Relaxed surfaces of CsAgZrS3 (P21/m)

Miller indices refer to the conventional cell with roughly a = 8.9 Å, b = 3.9 Å, c = 9.9 Å, beta = 112.8°. A slab's termination, or an adsorbate's site, needn't be the most stable one. Unless it was free, the lattice is the bulk crystal's, which may come from another functional.

A (11-1) slab (6 Ag, 6 Cs, 18 S and 6 Zr atoms), relaxed in r2SCAN:
36
Lattice="9.7026 0 0 4.5515 9.3594 0 0 0 26.7684" pbc="T T F"
S 8.716 6.83 8.291
S 8.679 2.098 8.402
Ag 9.161 4.494 8.769
Cs 5.622 5.526 8.793
S 12.244 7.343 9.46
Zr 7.675 0.365 9.77
S 5.345 0.526 10.289
Cs 2.114 1.61 10.348
Zr 9.726 7.157 10.415
Ag 8.368 3.061 10.997
S 10.273 4.86 11.266
S 7.363 7.668 11.546
S 5.956 3.614 11.827
S 8.573 0.719 12.009
Ag 7.907 5.384 12.416
Cs 3.876 6.458 12.526
Zr 6.081 1.294 12.865
S 10.522 8.035 13.143
S 3.732 1.324 13.626
Zr 8.174 8.066 13.904
Cs 10.378 2.902 14.242
Ag 6.347 3.975 14.353
S 5.681 8.64 14.76
S 8.298 5.745 14.941
S 6.891 1.692 15.222
S 3.981 4.5 15.503
Ag 5.886 6.298 15.771
Zr 4.528 2.202 16.353
Cs 12.14 7.749 16.421
S 8.909 8.834 16.479
Zr 6.579 8.994 16.998
S 2.01 2.016 17.309
Cs 8.632 3.833 17.975
Ag 5.094 4.865 18
S 5.575 7.262 18.366
S 5.538 2.53 18.478

A (11-1) slab (6 Ag, 6 Cs, 18 S and 6 Zr atoms), relaxed in r2SCAN with the first 12 atoms held:
36
Lattice="9.7026 0 0 4.5515 9.3594 0 0 0 26.1819" pbc="T T F"
S 2.229 2.071 11.675
Cs 8.749 3.441 12.125
Zr 6.508 8.846 12.117
Ag 4.971 4.652 12.342
S 6.915 6.46 12.82
S 5.423 2.306 13.057
S 13.843 9.334 13.125
S 2.649 5.18 13.362
Ag 4.593 6.988 13.84
Zr 3.055 2.794 14.065
Cs 10.518 8.199 14.057
S 2.784 0.21 14.507
S 3.964 1.067 8.075
Cs 10.598 2.702 8.449
S 8.392 5.939 8.489
Ag 6.898 3.978 8.981
Zr 7.947 8.294 8.979
S 4.375 4.375 9.726
S 5.635 8.617 9.681
S 7.127 1.657 9.781
Ag 6.116 6.219 10.347
Cs 12.143 7.41 10.265
Zr 4.828 2.033 10.456
S 8.97 8.77 11.108
S 10.296 2.87 15.074
Zr 0.184 0.248 15.725
Ag 3.448 5.421 15.835
Cs 7.123 4.231 15.917
S 7.588 0.624 16.401
S 3.929 3.023 16.501
S 5.188 7.265 16.456
Zr 11.32 3.346 17.203
Ag 12.368 7.662 17.201
S 10.875 5.701 17.692
Cs 8.668 8.938 17.733
S 1.048 1.214 18.107

A (010) slab (6 Ag, 6 Cs, 18 S and 6 Zr atoms), relaxed in r2SCAN:
36
Lattice="8.8865 0 0 -3.9171 9.1444 0 0 0 26.117" pbc="T T F"
S -1.063 6.007 7.48
Cs 4.166 7.108 7.798
S 3.734 1.066 8.01
Ag 6.997 3.746 8.095
S 7.409 1.354 8.302
Zr -0.565 7.988 8.788
Zr 5.573 1.492 9.84
Cs 1.311 2.791 9.754
S 4.951 3.935 9.903
Ag -1.98 5.648 10.108
S 1.369 7.906 10.205
S -2.345 8.154 10.452
S 7.199 1.234 11.94
S 3.694 1.21 12.026
Ag 6.577 3.668 12.008
S -0.158 5.286 11.975
Cs 3.884 6.657 12.232
Zr -0.504 7.756 12.379
Zr 5.473 1.388 13.738
Cs 1.085 2.487 13.885
S 5.127 3.859 14.142
Ag -1.608 5.477 14.109
S 1.275 7.934 14.091
S -2.23 7.91 14.177
S 7.315 0.99 15.665
S 3.601 1.239 15.912
Ag 6.95 3.496 16.009
S 0.019 5.209 16.214
Zr -0.603 7.653 16.277
Cs 3.658 6.353 16.363
Zr 5.535 1.157 17.329
S -2.439 7.791 17.815
Ag -2.028 5.398 18.022
S 1.236 8.079 18.107
Cs 0.803 2.036 18.319
S 6.032 3.138 18.637

A (110) slab (6 Ag, 6 Cs, 18 S and 6 Zr atoms), relaxed in r2SCAN:
36
Lattice="9.7026 0 0 -3.5876 9.2786 0 0 0 26.8648" pbc="T T F"
Cs 5.813 7.358 8.059
S 8.458 1.35 8.727
Ag 8.124 3.778 8.834
S -0.502 6.03 8.885
S 2.188 8.296 9.107
S 5.689 3.813 9.748
Zr 6.334 1.357 9.874
Zr 0.084 7.901 10.394
S 3.741 1.111 10.787
Ag -1.903 5.532 10.982
Cs 0.715 2.408 11.371
S -2.422 8.004 11.384
Cs 4.028 6.483 11.607
S 7.024 0.894 12.227
Ag 6.421 3.393 12.17
S 0.844 7.48 12.687
Zr 4.643 0.905 13.22
S -1.243 4.71 13.304
S 4.231 3.36 13.561
Zr -1.655 7.164 13.645
S 2.144 0.589 14.178
S 5.666 7.176 14.637
Ag 6.27 4.676 14.695
Cs 8.662 1.587 15.258
S 5.41 0.066 15.48
Cs 2.274 5.661 15.493
Ag 4.891 2.537 15.883
S -0.753 6.958 16.078
Zr 2.904 0.168 16.471
Zr 6.357 6.712 16.991
S 7.002 4.257 17.117
S -2.788 9.053 17.758
S 3.49 2.04 17.98
Ag 4.567 4.292 18.031
S 4.233 6.72 18.138
Cs 6.878 0.711 18.806

A (011) slab (6 Ag, 6 Cs, 18 S and 6 Zr atoms), relaxed in r2SCAN:
36
Lattice="8.8865 0 0 -3.9171 9.9393 0 0 0 28.0236" pbc="T T F"
S 7.565 2.658 8.664
S 4.751 0.368 9.063
Ag -1.852 4.997 9.189
S -0.882 7.295 9.355
Cs 4.372 9.04 9.457
Zr 5.763 2.308 10.215
Cs 1.48 4.142 10.205
S 4.973 4.63 10.776
Zr -0.265 9.082 10.961
Ag -1.76 6.369 11.606
S 3.666 1.521 12
S 7.271 1.456 12.042
S 1.395 8.394 12.589
Ag 6.552 3.838 12.711
S -2.163 8.612 12.674
S -0.125 5.19 13.233
Zr 5.441 0.978 13.738
Cs 3.945 6.509 13.773
Cs 1.025 1.904 14.25
Zr -0.472 7.435 14.286
S 5.094 3.223 14.791
Ag -1.582 4.575 15.313
S 3.215 9.74 15.349
S 3.575 0.019 15.434
S 1.303 6.892 16.023
S -2.301 6.957 15.982
Ag 6.729 2.044 16.418
Zr 1.318 9.27 17.062
S -0.003 3.783 17.247
Cs 3.489 4.271 17.819
Zr -0.794 6.105 17.808
Cs -3.32 9.313 18.566
S 5.852 1.118 18.668
Ag 6.822 3.416 18.835
S 0.218 8.045 18.961
S 6.291 5.755 19.36

A (10-1) slab (8 Ag, 8 Cs, 24 S and 8 Zr atoms), relaxed in r2SCAN:
48
Lattice="7.7896 0 0 0 10.4075 0 0 0 32.4201" pbc="T T F"
Cs 4.907 7.682 8.558
Cs 2.876 2.7 8.937
S 0.988 0.197 10.415
S 4.851 0.191 10.387
S 0.973 4.58 10.995
S 4.861 4.631 10.957
S 2.908 7.564 11.105
S 6.834 7.571 11.113
Ag 0.943 2.11 12.025
Ag 4.893 2.113 11.992
Zr 6.833 10.021 12.046
Zr 2.902 10.007 12.08
Zr 0.978 6.555 12.53
Ag 2.93 4.039 12.604
Ag 6.799 4.062 12.58
Zr 4.866 6.563 12.588
S 0.969 9.016 13.526
S 4.873 9.015 13.514
S 2.935 1.583 13.636
S 6.801 1.568 13.637
S 2.92 5.961 14.206
S 6.819 5.959 14.202
Cs 0.971 3.475 15.996
Cs 4.871 3.474 16.008
Cs 2.924 8.854 16.424
Cs 6.814 8.854 16.412
S 0.974 6.368 18.214
S 4.866 6.369 18.218
S 0.96 0.338 18.785
S 4.884 0.353 18.783
S 2.926 3.313 18.894
S 6.812 3.313 18.906
Zr 6.818 5.765 19.833
Ag 0.965 8.289 19.816
Ag 4.886 8.266 19.84
Zr 2.917 5.774 19.89
Zr 0.992 2.322 20.34
Zr 4.852 2.307 20.375
Ag 2.952 10.218 20.395
Ag 6.792 10.215 20.428
S 0.986 4.765 21.315
S 4.851 4.757 21.307
S 2.922 7.748 21.425
S 6.823 7.698 21.463
S 2.907 1.724 22.005
S 6.834 1.73 22.033
Cs 1.019 9.629 23.483
Cs 6.777 4.647 23.862
